Relaxed point defects in Tl2HgSiSe4 (I-42m)

Each is one defect in a periodic cell, named by the atoms that it adds and removes. Nearby atoms may have rearranged, and its site needn't be the most stable one. Unless it was free, the lattice is the bulk crystal's, which may come from another functional.

One Se vacancy (Hg6Se23Si6Tl12, charge +2), loosely relaxed in r2SCAN+rVV10:
47
Lattice="-7.9688 7.9688 0 7.9688 7.9688 0 3.9844 3.9844 -10.1163" pbc="T T T"
Tl 4.127 15.683 -10.095
Si 0.121 15.971 -10.076
Se 1.341 6.666 -8.778
Se -1.228 9.294 -8.804
Se 6.723 9.274 -8.732
Se 1.351 14.636 -8.668
Se 5.214 13.14 -8.221
Se 2.615 10.562 -8.146
Se 2.535 18.422 -8.063
Hg -0.189 7.75 -6.85
Tl 3.75 7.953 -6.769
Si 3.925 11.877 -6.789
Tl 7.719 11.898 -6.812
Hg -0.285 15.648 -6.82
Tl 4.057 15.709 -6.764
Tl -0.064 11.657 -6.746
Si -4.836 11.065 -5.952
Se 2.626 13.229 -5.456
Se 5.235 10.634 -5.382
Se 2.543 5.172 -5.324
Se -2.802 10.57 -5.202
Se 1.414 17.32 -5.104
Se 1.341 9.281 -4.919
Se -1.279 6.712 -4.702
Se 6.809 6.874 -4.553
Tl 0.08 4.145 -3.434
Si 0.112 8.052 -3.422
Tl -3.808 8.21 -3.385
Tl 4.114 8.36 -3.36
Tl 0.214 12.134 -3.358
Hg 4.055 12.247 -3.441
Hg 4.069 4.428 -3.271
Si 0.226 16.155 -3.258
Se 1.395 6.739 -2.031
Se -1.158 9.37 -2.031
Se 6.879 9.449 -1.895
Se 1.479 14.826 -1.896
Se 2.767 10.749 -1.464
Se -2.556 5.324 -1.444
Se -5.142 10.744 -1.383
Se -2.509 13.332 -1.303
Si -3.881 4.027 -0.06
Hg -0.174 7.763 -0.095
Tl 0.153 3.988 -0.044
Tl -3.884 8.044 -0.046
Tl 3.763 8.042 -0.045
Hg -0.374 15.56 -0.034

One Se vacancy (Hg6Se23Si6Tl12, charge +1, atomic moments summing to 0.6 μB), relaxed in r2SCAN+rVV10:
47
Lattice="-7.9688 7.9688 0 7.9688 7.9688 0 3.9844 3.9844 -10.1163" pbc="T T T"
Tl 4.126 15.779 -10.112
Hg -3.732 12.19 -9.844
Se 6.699 9.244 -8.786
Se -1.249 9.254 -8.765
Se 1.315 6.648 -8.718
Se 1.33 14.598 -8.739
Se 5.192 13.134 -8.2
Se 2.582 10.549 -8.102
Se 2.694 18.565 -8.144
Hg -0.225 7.709 -6.793
Tl 3.836 8.005 -6.798
Tl -0.084 11.709 -6.784
Tl 7.716 11.809 -6.8
Si 3.908 11.884 -6.772
Hg -0.165 15.729 -6.828
Tl 3.978 15.713 -6.766
Si -4.753 11.119 -6.044
Se 5.214 10.643 -5.363
Se 2.589 13.205 -5.423
Se 2.541 5.181 -5.344
Se -2.788 10.57 -5.177
Se 1.39 17.304 -5.023
Se 1.283 9.274 -4.896
Se -1.32 6.67 -4.658
Se 6.763 6.8 -4.661
Tl 0.128 4.064 -3.394
Hg 4.126 4.638 -3.351
Si 0.069 8.031 -3.389
Tl -3.893 8.237 -3.389
Tl 4.055 8.376 -3.399
Tl 0.182 12.054 -3.379
Hg 4.057 12.313 -3.406
Si 0.145 16.07 -3.307
Se 1.381 6.745 -2.008
Se -1.189 9.335 -1.987
Se 6.778 9.391 -2.016
Se 1.42 14.737 -1.996
Se -5.148 10.74 -1.475
Se -2.547 5.298 -1.379
Se 2.775 10.728 -1.441
Se -2.508 13.316 -1.305
Hg -0.218 7.688 -0.071
Tl -4.137 8.024 -0.087
Tl 0.167 3.666 -0.025
Si -3.89 4 -0.017
Tl 3.909 8.026 -0.043
Si -3.889 11.958 -0.02

One Hg vacancy (Hg5Se24Si6Tl12, charge -2), loosely relaxed in r2SCAN+rVV10:
47
Lattice="-7.9688 7.9688 0 7.9688 7.9688 0 3.9844 3.9844 -10.1163" pbc="T T T"
Tl 3.986 7.337 -10.109
Si 0.048 7.982 -10.062
Hg 3.978 11.924 -10.085
Tl -0.506 11.978 -10.114
Se 6.71 9.304 -8.825
Se 1.324 14.68 -8.788
Se -1.254 9.274 -8.669
Se 1.281 6.713 -8.593
Se 10.701 10.7 -8.208
Se 2.701 10.692 -8.078
Se -2.589 13.305 -8.107
Se 5.303 13.287 -8.124
Si -3.942 11.974 -6.872
Hg 7.829 7.898 -6.794
Tl 4.005 8.046 -6.801
Tl 8.01 11.776 -6.782
Tl 3.746 16.026 -6.753
Hg -0.237 7.856 -6.663
Tl 0.044 11.973 -6.733
Si 4.027 12.001 -6.729
Se 2.695 5.311 -5.483
Se -2.686 10.656 -5.428
Se 5.294 10.711 -5.309
Se 2.735 13.265 -5.312
Se 1.28 9.24 -4.794
Se 1.287 17.212 -4.776
Se -1.285 14.636 -4.728
Se -1.32 6.639 -4.612
Hg 3.891 3.986 -3.517
Tl 3.994 8.022 -3.416
Tl 0.012 11.952 -3.37
Tl -0.018 3.984 -3.329
Tl -3.969 7.962 -3.318
Si 0.043 7.986 -3.312
Hg 3.873 11.879 -3.291
Si 0.029 15.927 -3.309
Se -1.247 9.298 -1.959
Se 6.664 9.264 -2.032
Se 1.323 14.613 -2.007
Se 1.353 6.708 -1.944
Se 2.73 2.732 -1.46
Se -2.674 13.237 -1.548
Se -2.652 5.265 -1.349
Se 2.685 10.635 -1.248
Si -3.93 11.992 -0.067
Tl 4.488 7.995 -0.042
Tl 0.027 12.405 -0.021

One Si vacancy (Hg6Se24Si5Tl12, charge -4), relaxed in r2SCAN+rVV10:
47
Lattice="-7.9688 7.9688 0 7.9688 7.9688 0 3.9844 3.9844 -10.1163" pbc="T T T"
Tl 4.203 7.613 -10.095
Tl -0.33 12.26 -10.105
Tl 3.934 16.133 -10.064
Si 0.076 8.045 -10.04
Hg -3.958 11.899 -9.962
Hg 3.887 11.855 -9.904
Se 6.711 9.331 -8.877
Se 1.3 14.711 -8.804
Se -1.226 9.335 -8.658
Se 1.307 6.792 -8.557
Se 5.397 5.44 -8.222
Se 2.576 18.462 -8.236
Se 5.23 13.307 -8.031
Se 2.676 10.641 -7.89
Hg 7.659 7.876 -6.875
Tl 8.11 12.008 -6.81
Tl -0.128 11.928 -6.71
Tl 3.86 16.071 -6.66
Tl 3.789 7.843 -6.644
Hg -0.339 7.896 -6.579
Si 4.011 11.997 -6.586
Hg -4.004 11.872 -6.208
Se 5.354 10.711 -5.259
Se -2.284 10.292 -5.151
Se 2.702 13.251 -5.206
Se 2.292 5.517 -5.134
Se 9.205 9.241 -4.873
Se -1.257 14.602 -4.744
Se 1.316 9.211 -4.605
Se -1.331 6.611 -4.491
Si 0.039 15.944 -3.367
Tl 0.314 4.017 -3.318
Tl 3.872 7.413 -3.336
Tl -3.882 8.364 -3.331
Tl -0.266 11.785 -3.306
Si 0.039 7.945 -3.202
Hg 3.991 11.852 -3.245
Se 6.705 9.246 -1.995
Se 1.337 14.692 -1.971
Se -1.247 9.229 -1.784
Se 1.284 6.686 -1.736
Se 2.795 2.82 -1.581
Se -2.592 13.279 -1.493
Se -2.647 5.326 -1.325
Se 2.732 10.669 -1.208
Si 4.053 4.052 -0.166
Tl 4.307 7.967 -0.035

One Si vacancy (Hg6Se24Si5Tl12, charge -3, atomic moments summing to 0.7 μB), relaxed in r2SCAN+rVV10:
47
Lattice="-7.9688 7.9688 0 7.9688 7.9688 0 3.9844 3.9844 -10.1163" pbc="T T T"
Tl 4.207 7.619 -10.078
Tl -0.329 12.245 -10.107
Tl 3.943 16.147 -10.055
Si 0.08 8.047 -10.041
Hg -3.966 11.911 -9.966
Hg 3.888 11.858 -9.902
Se 6.716 9.341 -8.87
Se 1.299 14.702 -8.804
Se -1.212 9.344 -8.652
Se 1.31 6.772 -8.568
Se 5.411 5.428 -8.207
Se 2.571 18.471 -8.229
Se 5.259 13.294 -8.033
Se 2.653 10.657 -7.883
Hg 7.673 7.887 -6.87
Tl 8.108 11.995 -6.807
Tl 3.743 7.845 -6.659
Tl -0.133 11.907 -6.689
Tl 3.855 16.046 -6.673
Hg -0.322 7.899 -6.58
Si 4.015 12.004 -6.586
Hg -4.009 11.886 -6.21
Se 5.354 10.7 -5.267
Se -2.313 10.27 -5.168
Se 2.709 13.274 -5.214
Se 2.28 5.522 -5.134
Se 9.226 9.238 -4.88
Se -1.264 14.62 -4.74
Se 1.321 9.213 -4.602
Se -1.337 6.613 -4.501
Si 0.05 15.948 -3.365
Tl 0.321 4.003 -3.327
Tl 3.871 7.372 -3.319
Tl -3.884 8.4 -3.317
Tl -0.285 11.789 -3.303
Si 0.034 7.94 -3.208
Hg 3.995 11.86 -3.25
Se 6.728 9.268 -1.989
Se 1.346 14.691 -1.971
Se -1.243 9.229 -1.781
Se 1.268 6.664 -1.739
Se 2.777 2.822 -1.572
Se -2.591 13.267 -1.502
Se -2.635 5.32 -1.332
Se 2.724 10.688 -1.216
Si 4.051 4.053 -0.159
Tl 4.31 7.971 -0.053

One interstitial Se atom (Hg6Se25Si6Tl12, charge -2), loosely relaxed in r2SCAN+rVV10:
49
Lattice="-7.9688 7.9688 0 7.9688 7.9688 0 3.9844 3.9844 -10.1163" pbc="T T T"
Tl -0.161 12.176 -10.089
Si 0.17 16.064 -10.067
Se -1.222 9.313 -8.82
Se 6.694 9.31 -8.791
Se 1.311 6.687 -8.727
Se 1.377 14.68 -8.716
Se 5.274 13.226 -8.361
Se 2.917 18.837 -8.331
Se 2.649 10.687 -8.159
Se 5.553 5.56 -7.775
Si 4.025 12.016 -6.889
Tl 7.99 12.084 -6.858
Hg -0.082 8.001 -6.814
Tl 3.92 8.066 -6.821
Si -3.844 12.082 -6.794
Tl 4.179 15.98 -6.807
Hg 7.969 8.083 -6.707
Tl 0.059 11.977 -6.692
Se 1.814 17.723 -5.885
Se 5.281 10.724 -5.461
Se 2.768 13.319 -5.462
Se 2.692 5.304 -5.438
Se -2.679 10.676 -5.396
Se -1.318 6.632 -4.855
Se -1.23 14.686 -4.859
Se 1.286 9.219 -4.819
Tl 3.865 7.748 -3.547
Hg 3.692 11.715 -3.483
Tl -0.241 11.791 -3.516
Se 1.369 17.228 -3.458
Tl -0.415 3.864 -3.363
Hg 3.968 4.071 -3.427
Si -0.014 7.906 -3.445
Tl -4.067 7.462 -3.228
Si -0.229 15.671 -3.055
Se 1.24 6.565 -2.079
Se 6.133 9.046 -2.122
Se -1.34 9.181 -2.084
Se 1.104 14.04 -2.102
Se -2.631 5.197 -1.449
Se 2.672 10.603 -1.352
Se -5.048 10.808 -1.351
Se -2.552 13.332 -1.421
Hg -7.443 8.339 -0.27
Si -3.926 3.975 -0.05
Hg -0.094 7.802 -0.119
Tl 0.164 3.455 -0.029
Tl 4.127 7.954 -0.038
Tl 0.04 12.021 -0.005

One interstitial Se atom (Hg6Se25Si6Tl12, charge -1, atomic moments summing to 0.6 μB), loosely relaxed in r2SCAN+rVV10:
49
Lattice="-7.9688 7.9688 0 7.9688 7.9688 0 3.9844 3.9844 -10.1163" pbc="T T T"
Tl 3.978 15.948 -10.108
Si 0.116 15.998 -10.057
Se -1.218 9.333 -8.852
Se 1.351 6.717 -8.758
Se 6.668 9.295 -8.784
Se 1.365 14.674 -8.679
Se 10.814 10.829 -8.29
Se 5.285 13.249 -8.334
Se 2.688 10.697 -8.17
Se -2.492 13.425 -7.985
Si 4.04 12.024 -6.865
Tl 8.029 12.186 -6.852
Tl 3.956 8.046 -6.815
Hg -0.051 8.051 -6.844
Si -3.87 12.054 -6.784
Tl 4.185 16.033 -6.801
Hg 7.882 8.039 -6.714
Tl 0.055 12.015 -6.718
Se 9.711 9.734 -5.926
Se 5.298 10.707 -5.458
Se 2.76 13.33 -5.46
Se 2.744 5.32 -5.397
Se -2.66 10.711 -5.37
Se -1.294 6.653 -4.885
Se 1.316 9.234 -4.828
Se -1.276 14.646 -4.842
Se 1.361 17.204 -3.551
Tl 3.876 7.783 -3.477
Si 0.007 7.911 -3.472
Hg 3.665 11.689 -3.512
Tl -0.179 11.815 -3.473
Tl -0.406 3.852 -3.437
Hg 3.837 3.911 -3.377
Tl -4.031 7.491 -3.277
Si -0.231 15.664 -3.088
Se 1.253 6.558 -2.101
Se -1.306 9.192 -2.101
Se 6.252 9.038 -1.99
Se 1.087 14.169 -1.955
Se -2.634 5.198 -1.498
Se 2.681 10.607 -1.361
Se -2.632 13.257 -1.428
Se -5.134 10.675 -1.269
Hg -7.58 8.293 -0.15
Tl 0.104 3.863 -0.095
Si -3.917 3.984 -0.067
Hg 0.004 7.86 -0.121
Tl 4.082 7.906 -0.012
Tl -3.803 8.053 0

One interstitial Hg atom (Hg7Se24Si6Tl12, charge +2), loosely relaxed in r2SCAN+rVV10:
49
Lattice="-7.9688 7.9688 0 7.9688 7.9688 0 3.9844 3.9844 -10.1163" pbc="T T T"
Si 0.091 8.002 -10.114
Si 8.033 8.042 -10.083
Tl 7.756 12.068 -10.078
Tl 3.995 15.938 -10.112
Tl 4.054 8.045 -10.041
Se 1.372 14.528 -8.891
Se 1.351 6.639 -8.749
Se -1.162 9.304 -8.7
Se 6.821 9.288 -8.606
Se -2.656 13.174 -8.25
Se 5.318 13.271 -8.192
Se 2.66 10.774 -8.137
Se 2.785 18.579 -7.978
Hg 6.454 7.315 -6.983
Si 4.025 12.022 -6.776
Tl 4.615 16.082 -6.767
Hg 0.008 7.768 -6.743
Tl 3.462 8.149 -6.698
Tl 0.047 11.837 -6.71
Tl 8.04 11.88 -6.723
Si -3.857 11.994 -6.683
Hg 1.569 15.369 -6.49
Se 5.304 10.645 -5.442
Se 2.79 5.319 -5.337
Se 2.821 13.246 -5.252
Se -2.573 10.758 -5.242
Se 1.32 9.297 -4.807
Se 9.267 9.315 -4.804
Se -1.247 6.64 -4.689
Se -1.301 14.559 -4.521
Tl -3.947 7.949 -3.373
Si 0.061 8.01 -3.369
Hg 3.924 3.961 -3.308
Tl 0.161 4.137 -3.336
Tl 4.037 7.927 -3.332
Si 8.027 8.043 -3.346
Hg 4.343 11.639 -3.281
Tl 0.233 11.977 -3.333
Se -1.255 9.337 -2.051
Se 1.338 6.728 -1.961
Se 6.763 9.384 -1.993
Se 1.325 14.732 -1.939
Se -2.607 5.305 -1.406
Se 5.305 5.357 -1.361
Se 2.695 2.755 -1.294
Se 2.731 10.701 -1.349
Hg 7.44 7.655 -0.115
Tl -4.145 7.965 -0.057
Hg -0.119 8.022 -0.048

One interstitial Si atom (Hg6Se24Si7Tl12, charge +4), loosely relaxed in r2SCAN+rVV10:
49
Lattice="-7.9688 7.9688 0 7.9688 7.9688 0 3.9844 3.9844 -10.1163" pbc="T T T"
Si 8.057 8.177 -10.014
Tl 0.073 11.821 -9.966
Se 1.31 6.646 -8.799
Se 6.668 9.549 -8.802
Se -1.33 9.242 -8.717
Se 1.313 14.973 -8.328
Se 5.268 13.292 -8.199
Se 5.143 5.156 -8.079
Se 2.721 10.651 -8.093
Se 2.647 18.468 -8.072
Si 2.306 16.516 -6.931
Tl 3.535 7.809 -6.753
Hg 0.23 8.019 -6.806
Tl 7.875 12.092 -6.792
Hg 6.682 8.199 -6.681
Tl -0.003 11.962 -6.677
Si 4.032 11.988 -6.749
Tl 4.81 15.678 -6.691
Si -4.005 11.798 -6.606
Se 2.738 13.316 -5.401
Se -2.677 10.544 -5.274
Se 5.291 10.702 -5.327
Se 2.697 5.127 -5.232
Se 1.341 17.195 -4.931
Se -1.275 6.663 -4.793
Se 1.298 9.329 -4.805
Se -1.293 14.49 -4.785
Si 0.077 15.767 -3.473
Tl -0.042 4.076 -3.408
Tl 3.999 7.895 -3.435
Si -0.007 8.045 -3.395
Hg 3.847 11.958 -3.39
Tl -3.981 7.881 -3.299
Tl 0.052 11.867 -3.344
Hg -4.044 11.806 -3.214
Se 6.819 9.26 -2.219
Se 1.281 6.756 -2.015
Se -1.34 9.322 -2.043
Se 1.327 14.569 -2.011
Se -2.723 5.298 -1.399
Se 5.337 5.344 -1.382
Se 2.652 10.645 -1.401
Se -5.124 10.625 -1.062
Hg 0.359 0.437 -0.234
Hg -0.333 7.816 -0.108
Tl 4.029 8.127 -0.146
Tl 0.06 4.166 -0.034
Tl 0.012 11.909 -0.038
Si 3.958 11.949 -0.035

One interstitial Si atom (Hg6Se24Si7Tl12, charge +3, atomic moments summing to 0.6 μB), loosely relaxed in r2SCAN+rVV10:
49
Lattice="-7.9688 7.9688 0 7.9688 7.9688 0 3.9844 3.9844 -10.1163" pbc="T T T"
Tl 4.007 15.918 -10.093
Si 7.997 8.141 -10.035
Tl 0.14 11.884 -10.038
Se 1.31 6.69 -8.782
Se -1.242 9.34 -8.776
Se 6.627 9.53 -8.819
Se 1.242 14.946 -8.383
Se 5.287 13.183 -8.295
Se 2.676 10.628 -8.09
Se -2.831 13.102 -8.069
Se 2.603 18.439 -8.046
Si 2.253 16.45 -6.873
Hg 0.148 8.028 -6.78
Si 4.041 11.956 -6.791
Tl 7.88 12.089 -6.78
Tl 3.518 7.816 -6.735
Hg 6.675 8.218 -6.675
Tl 0.022 11.984 -6.687
Tl 4.885 15.676 -6.725
Si -4.036 11.776 -6.614
Se 2.77 13.315 -5.443
Se 2.661 5.128 -5.263
Se -2.672 10.58 -5.256
Se 5.304 10.703 -5.341
Se 9.167 9.299 -4.9
Se 1.31 9.326 -4.782
Se -1.303 14.495 -4.78
Se -1.155 6.587 -4.719
Si 0.024 15.813 -3.454
Tl -3.972 7.897 -3.406
Tl 4 7.891 -3.433
Si 0.062 7.997 -3.358
Hg 3.822 11.946 -3.416
Tl 0.063 4.068 -3.315
Tl 0.04 11.866 -3.31
Hg -4.018 11.812 -3.245
Se 6.731 9.244 -2.155
Se -1.311 9.282 -2.045
Se 1.325 14.618 -2.029
Se 1.365 6.758 -1.95
Se -2.692 5.315 -1.463
Se 2.682 10.666 -1.385
Se -2.65 13.274 -1.384
Se -5.207 10.642 -1.135
Hg 0.322 0.424 -0.211
Si -3.965 4.03 -0.055
Hg -0.262 7.856 -0.069
Tl 4.075 8.102 -0.108
Tl 0 4.177 -0.004

One interstitial Tl atom (Hg6Se24Si6Tl13, charge +3), loosely relaxed in r2SCAN+rVV10:
49
Lattice="-7.9688 7.9688 0 7.9688 7.9688 0 3.9844 3.9844 -10.1163" pbc="T T T"
Tl 4.007 7.992 -10.062
Tl -0.152 11.991 -10.113
Tl 3.95 16.053 -10.063
Se 1.283 6.564 -8.81
Se 1.257 14.572 -8.763
Se -1.175 9.328 -8.705
Se 6.77 9.337 -8.717
Se -2.686 13.233 -8.208
Se 5.293 13.287 -8.184
Se 2.665 10.73 -8.1
Se 2.729 18.606 -8.038
Hg 6.81 7.56 -6.91
Tl 8.019 11.873 -6.763
Si 4.011 12.035 -6.765
Tl 5.188 16.053 -6.762
Hg 0.536 7.698 -6.661
Tl 3.731 8.168 -6.705
Tl 0.033 11.923 -6.697
Si -3.894 11.97 -6.718
Tl 2.302 15.784 -6.585
Se 5.283 10.695 -5.389
Se 2.765 5.286 -5.348
Se -2.619 10.701 -5.286
Se 2.718 13.246 -5.293
Se -1.244 6.639 -4.764
Se 1.271 9.325 -4.767
Se 9.173 9.373 -4.701
Se -1.291 14.521 -4.6
Tl 3.975 7.799 -3.374
Si -0.021 8.02 -3.353
Hg 3.782 3.884 -3.336
Tl -0.052 4.074 -3.315
Tl -3.988 7.824 -3.328
Hg 4.085 11.662 -3.305
Tl 0.021 11.916 -3.279
Si 0.016 15.943 -3.328
Se 1.247 6.714 -1.972
Se -1.357 9.305 -2.03
Se 6.655 9.274 -1.993
Se 1.301 14.657 -1.943
Se -2.696 5.253 -1.391
Se 5.28 5.313 -1.425
Se 2.667 2.701 -1.282
Se 2.596 10.679 -1.341
Tl 3.786 8.044 -0.069
Si 4.033 4.042 -0.013
Hg 7.727 7.858 -0.027
Hg -0.222 7.969 -0.04
Si 3.973 11.94 -0.009

One interstitial Tl atom (Hg6Se24Si6Tl13, charge +1), loosely relaxed in r2SCAN+rVV10:
49
Lattice="-7.9688 7.9688 0 7.9688 7.9688 0 3.9844 3.9844 -10.1163" pbc="T T T"
Si 0.092 7.958 -10.096
Tl 7.851 11.956 -10.078
Tl 4.005 15.64 -10.054
Tl 4.111 7.809 -10.007
Se 1.403 14.206 -9.126
Se 1.372 6.592 -8.743
Se 6.957 9.113 -8.693
Se -1.184 9.241 -8.683
Se -2.684 13.133 -8.261
Se 5.335 13.205 -8.189
Se 2.705 10.694 -8.122
Se 2.781 18.536 -7.971
Hg 6.465 7.232 -6.985
Hg 0.076 7.729 -6.757
Tl 0.072 11.873 -6.775
Si 4.049 11.974 -6.751
Tl 7.975 11.764 -6.696
Si -3.883 11.971 -6.684
Tl 1.518 15.808 -6.651
Tl 4.709 15.94 -6.687
Tl 3.532 8.13 -6.643
Se 2.688 5.311 -5.43
Se 5.322 10.685 -5.341
Se 2.775 13.25 -5.33
Se -2.582 10.81 -5.223
Se 1.312 9.379 -4.878
Se -1.188 6.65 -4.69
Se 6.665 6.739 -4.474
Se 9.167 9.736 -4.418
Si 0.141 8.048 -3.415
Tl 4.082 8.286 -3.366
Tl -3.988 8.389 -3.411
Hg 3.858 4.306 -3.331
Si 7.974 8.234 -3.265
Tl 0.114 12.046 -3.315
Hg 4.062 12.059 -3.329
Tl -0.132 4.196 -3.121
Se 1.352 14.773 -2.058
Se 1.496 6.793 -2.047
Se -1.168 9.279 -2.021
Se 6.633 9.3 -1.741
Se 2.703 2.739 -1.467
Se 2.758 10.668 -1.354
Se -2.597 13.237 -1.357
Se -2.633 5.327 -1.325
Hg -0.058 7.737 -0.088
Tl -4.265 7.862 -0.11
Si -3.812 11.773 -0.051
Hg -0.348 15.284 -0.138

One interstitial Tl atom (Hg6Se24Si6Tl13, charge +2, atomic moments summing to 0.7 μB), loosely relaxed in r2SCAN+rVV10:
49
Lattice="-7.9688 7.9688 0 7.9688 7.9688 0 3.9844 3.9844 -10.1163" pbc="T T T"
Si 0.117 7.939 -10.112
Tl 7.842 11.949 -10.094
Tl 4.055 15.626 -10.067
Tl 4.124 7.785 -9.983
Se 1.343 14.269 -8.977
Se 1.369 6.579 -8.736
Se -1.149 9.255 -8.721
Se 6.955 9.138 -8.625
Se -2.681 13.097 -8.263
Se 5.312 13.221 -8.206
Se 2.67 10.711 -8.116
Se 2.736 18.565 -7.969
Hg 6.482 7.178 -6.995
Si 4.013 12.01 -6.764
Hg 0.11 7.748 -6.743
Tl 3.555 8.168 -6.652
Tl 0.033 11.823 -6.731
Tl 7.942 11.895 -6.718
Si -3.901 11.966 -6.67
Tl 1.615 15.832 -6.66
Tl 4.776 15.979 -6.735
Se 2.703 5.334 -5.411
Se 5.293 10.717 -5.363
Se 2.744 13.295 -5.334
Se -2.607 10.792 -5.211
Se 1.29 9.364 -4.849
Se -1.22 6.653 -4.685
Se 9.127 9.651 -4.553
Se 6.653 6.696 -4.48
Si 0.101 8.04 -3.389
Tl 4.074 8.275 -3.368
Tl -3.958 8.377 -3.438
Hg 3.858 4.316 -3.314
Si 7.968 8.167 -3.276
Tl 0.104 12.034 -3.309
Hg 4.057 12.059 -3.348
Tl -0.084 4.182 -3.159
Se 1.451 6.761 -2.037
Se -1.2 9.29 -1.995
Se 1.378 14.769 -2.039
Se 6.672 9.298 -1.777
Se 2.71 2.735 -1.436
Se -2.582 5.297 -1.354
Se 2.773 10.664 -1.377
Se -2.592 13.222 -1.337
Hg -0.079 7.706 -0.08
Tl -4.168 7.856 -0.14
Hg -0.343 15.289 -0.131
Si -3.854 11.826 -0.021

Se in place of one Hg atom (Hg5Se25Si6Tl12, charge +2), relaxed in r2SCAN+rVV10:
48
Lattice="-7.9688 7.9688 0 7.9688 7.9688 0 3.9844 3.9844 -10.1163" pbc="T T T"
Tl 0.284 11.957 -10.105
Se -3.642 12.229 -10.065
Si 0.015 15.904 -10.057
Se 1.362 6.723 -8.78
Se -1.243 9.309 -8.805
Se 6.717 9.272 -8.682
Se 1.333 14.68 -8.631
Se 3 18.906 -8.446
Se 5.333 13.283 -8.198
Se 2.745 10.687 -8.14
Se 5.429 5.444 -7.975
Hg -0.102 7.888 -6.823
Si 4.045 12.004 -6.772
Tl 7.917 11.952 -6.796
Tl 4.023 15.913 -6.802
Hg 7.86 7.889 -6.676
Tl 3.86 8.088 -6.712
Tl 0.107 11.839 -6.712
Si -3.866 12.069 -6.669
Se 2.656 5.247 -5.358
Se 5.32 10.711 -5.369
Se 2.718 13.32 -5.434
Se -2.73 10.647 -5.325
Se -1.327 6.628 -4.804
Se 1.267 9.244 -4.816
Se 6.601 6.628 -4.682
Se 1.253 17.189 -4.669
Tl -0.141 3.941 -3.351
Tl -4.022 7.859 -3.36
Si -0.014 7.935 -3.433
Tl 3.853 7.937 -3.378
Tl -0.2 11.833 -3.374
Hg 3.792 11.907 -3.436
Hg 3.745 3.85 -3.319
Si -0.037 15.867 -3.349
Se 1.296 6.644 -2.048
Se -1.318 9.218 -2.038
Se 6.697 9.102 -1.793
Se 1.184 14.601 -1.831
Se -2.679 5.285 -1.516
Se 2.696 10.65 -1.38
Se -2.748 13.16 -1.439
Se -5.334 10.559 -1.232
Si -3.925 4.016 -0.059
Hg 0.045 7.984 -0.056
Tl 0.032 4.228 -0.021
Tl 3.942 7.95 -0.028
Tl 0.024 11.886 -0.023

Se in place of one Hg atom (Hg5Se25Si6Tl12, charge +1, atomic moments summing to 0.7 μB), loosely relaxed in r2SCAN+rVV10:
48
Lattice="-7.9688 7.9688 0 7.9688 7.9688 0 3.9844 3.9844 -10.1163" pbc="T T T"
Tl 0.345 11.9 -10.089
Si 0.009 15.884 -10.064
Se -3.224 12.335 -9.936
Se -1.225 9.264 -8.768
Se 1.405 6.725 -8.749
Se 6.711 9.254 -8.705
Se 1.391 14.694 -8.678
Se 3.22 18.993 -8.533
Se 2.787 10.704 -8.184
Se 5.365 13.309 -8.162
Se 5.49 5.608 -7.8
Hg -0.086 7.799 -6.79
Tl 7.911 11.773 -6.8
Si 4.042 12.017 -6.783
Tl 4.047 15.974 -6.788
Tl 3.783 8.134 -6.682
Tl 0.115 11.769 -6.72
Si -3.818 12.102 -6.658
Hg 0.006 15.868 -6.701
Se 2.6 5.2 -5.397
Se 5.276 10.724 -5.351
Se 2.696 13.303 -5.43
Se -2.718 10.659 -5.296
Se -1.369 6.615 -4.783
Se 1.205 9.252 -4.783
Se -1.342 14.568 -4.782
Se 9.174 9.261 -4.684
Tl 3.911 7.848 -3.414
Si -0.056 7.917 -3.406
Hg 3.598 11.798 -3.428
Tl -0.303 11.858 -3.353
Hg 3.631 3.849 -3.345
Tl -0.293 3.876 -3.319
Tl -4.167 7.793 -3.336
Si 7.802 7.965 -3.346
Se 1.285 6.638 -2.041
Se -1.361 9.188 -2.009
Se 6.456 9.214 -2.034
Se 1.067 14.666 -1.883
Se -2.735 5.263 -1.521
Se -2.799 13.127 -1.494
Se 2.697 10.575 -1.302
Se -5.337 10.514 -1.216
Hg 0.203 8.098 -0.073
Tl 0.066 12.045 -0.058
Si -3.912 3.985 -0.032
Tl 0.022 4.201 -0.043
Tl 4.252 7.953 -0.018

Hg in place of one Se atom (Hg7Se23Si6Tl12, charge +2), loosely relaxed in r2SCAN+rVV10:
48
Lattice="-7.9688 7.9688 0 7.9688 7.9688 0 3.9844 3.9844 -10.1163" pbc="T T T"
Tl 4.147 15.699 -10.074
Si 0.134 15.961 -10.048
Se -1.214 9.304 -8.818
Se 1.317 6.664 -8.727
Se 6.752 9.279 -8.711
Se 1.316 14.62 -8.62
Se 2.661 10.604 -8.192
Se 5.256 13.178 -8.167
Se 2.709 18.633 -8.054
Hg -2.493 13.427 -7.874
Hg -0.397 7.678 -6.865
Tl 0.05 11.596 -6.754
Tl 7.817 11.792 -6.761
Si 3.948 11.887 -6.775
Hg 7.636 7.72 -6.721
Tl 3.606 8.059 -6.738
Tl 3.819 15.807 -6.734
Si -4.124 11.785 -6.468
Se 5.23 10.613 -5.375
Se 2.616 13.199 -5.433
Se 2.61 5.291 -5.326
Se -2.68 10.651 -5.23
Se 1.276 9.253 -4.908
Se 9.246 9.253 -4.905
Se -1.346 6.662 -4.683
Se 6.629 6.669 -4.57
Tl 0.059 4.002 -3.426
Si 0.047 8.008 -3.422
Tl -3.982 8.24 -3.423
Tl 4.036 8.285 -3.373
Hg 4.041 12.213 -3.418
Si 0.089 16.024 -3.367
Tl 0.16 12.048 -3.341
Hg 3.996 4.356 -3.246
Se 1.364 6.689 -2.057
Se -1.208 9.334 -2.025
Se 6.781 9.363 -1.962
Se 1.423 14.771 -1.96
Se -2.529 5.274 -1.44
Se 2.756 10.722 -1.435
Se -5.153 10.722 -1.344
Se -2.51 13.283 -1.302
Hg -0.373 15.531 -0.163
Hg 0.007 7.871 -0.081
Tl -3.788 7.99 -0.096
Tl 0.123 3.943 -0.009
Si -3.875 4.001 -0.05
Tl 3.83 8.052 -0.045
